Relaxed structures from a DFT study of the reaction CH3* + H* → CH4(g) (recombinative desorption) at two neighbouring top atoms (Sc-CH3 and Ga-H) on otherwise H-covered GaN(0001)

They can include metastable forms and reference structures, such as a clean host or a free molecule. Learned potentials proposed many of the starting structures, and made any amorphous part.

A slab (B3F9Ga47H16N48Sc), relaxed in r2SCAN+rVV10 with the first 45 atoms held:
124
Lattice="11.0051 0 0 -5.5026 9.5307 0 0 0 27.5" pbc="T T F"
F 3.091 1.156 6
F 8.459 2.099 6
F -0.544 3.099 6
F -2.412 4.332 6
F 2.956 5.276 6
F 4.958 6.276 6
F 3.091 7.509 6
F -2.546 8.453 6
F -0.544 9.453 6
B 3.668 0 6.457
B -1.834 3.177 6.457
B 3.668 6.354 6.457
H 9.171 0 6.987
H 0.917 1.588 6.987
H 6.42 1.588 6.987
H 3.668 3.177 6.987
H 0.917 4.765 6.987
H 6.42 4.765 6.987
H -1.834 6.354 6.987
H -4.585 7.942 6.987
H 0.917 7.942 6.987
N 3.668 0 7.997
N 9.171 0 7.997
N 0.917 1.588 7.997
N 6.42 1.588 7.997
N -1.834 3.177 7.997
N 3.668 3.177 7.997
N 0.917 4.765 7.997
N 6.42 4.765 7.997
N -1.834 6.354 7.997
N 3.668 6.354 7.997
N -4.585 7.942 7.997
N 0.917 7.942 7.997
Ga 1.834 0 8.635
Ga 7.337 0 8.635
Ga -0.917 1.588 8.635
Ga 4.586 1.588 8.635
Ga 1.834 3.177 8.635
Ga 7.337 3.177 8.635
Ga -0.917 4.765 8.635
Ga 4.585 4.765 8.635
Ga -3.668 6.354 8.635
Ga 1.834 6.354 8.635
Ga -0.917 7.942 8.635
Ga 4.585 7.942 8.635
N 7.339 0.004 10.568
N 4.59 1.591 10.578
N 10.087 1.586 10.577
N 1.835 3.178 10.565
N 7.335 3.178 10.587
N -0.921 4.768 10.579
N 4.591 4.764 10.579
N 7.337 6.348 10.567
N 1.832 6.359 10.579
N -0.915 7.935 10.578
N 4.583 7.948 10.581
N -3.673 9.526 10.575
Ga 9.171 0.006 11.235
Ga 0.914 1.585 11.216
Ga 6.421 1.589 11.232
Ga -1.831 3.173 11.237
Ga 3.674 3.179 11.219
Ga 0.912 4.771 11.212
Ga 6.419 4.764 11.238
Ga -1.837 6.353 11.23
Ga 3.671 6.352 11.226
Ga 0.917 7.95 11.225
Ga 6.418 7.935 11.219
Ga -1.835 9.529 11.218
N 0.92 1.585 13.143
N 0.91 4.775 13.141
N 6.418 7.922 13.148
N 9.171 0.012 13.175
N 6.424 1.585 13.173
N -1.823 3.17 13.21
N 3.672 3.175 13.153
N 6.416 4.765 13.183
N 3.671 6.349 13.197
N -1.843 6.355 13.17
N 0.918 7.962 13.161
N -1.835 9.526 13.175
Ga 4.591 1.598 13.796
Ga 1.825 3.178 13.79
Ga 7.319 3.175 13.817
Ga 4.591 4.734 13.836
Ga -0.904 4.791 13.81
Ga 1.803 6.364 13.784
Ga -0.907 7.925 13.811
Ga 4.602 7.971 13.798
Ga -3.7 9.52 13.793
Ga 7.343 0.007 13.862
Ga -0.874 1.561 13.857
Ga 7.333 6.353 13.86
N 1.813 3.234 15.664
N 1.804 6.391 15.737
N -3.708 9.485 15.719
N 7.348 0.016 15.78
N -0.852 1.568 15.833
N 4.587 1.576 15.758
N 7.331 3.179 15.78
N -0.904 4.796 15.783
N 4.584 4.762 15.828
N 7.339 6.341 15.775
N -0.903 7.921 15.772
N 4.595 7.979 15.754
Ga 3.661 6.385 16.02
Ga -1.804 3.164 16.067
Ga -1.871 9.508 16.076
Ga 9.17 0.012 16.539
Ga 6.435 1.571 16.502
Ga 0.933 4.776 16.457
Ga 6.443 4.788 16.526
Ga -1.859 6.363 16.529
Ga 6.425 7.921 16.508
Ga 0.927 7.98 16.518
Sc 3.507 3.104 16.646
Ga 1.047 1.584 16.751
H 1.159 4.759 18.006
H 6.299 1.659 18.054
H 6.383 4.707 18.081
H -1.826 6.354 18.079
H 0.921 7.935 18.067
H 6.388 7.915 18.057
H 3.655 9.492 18.089
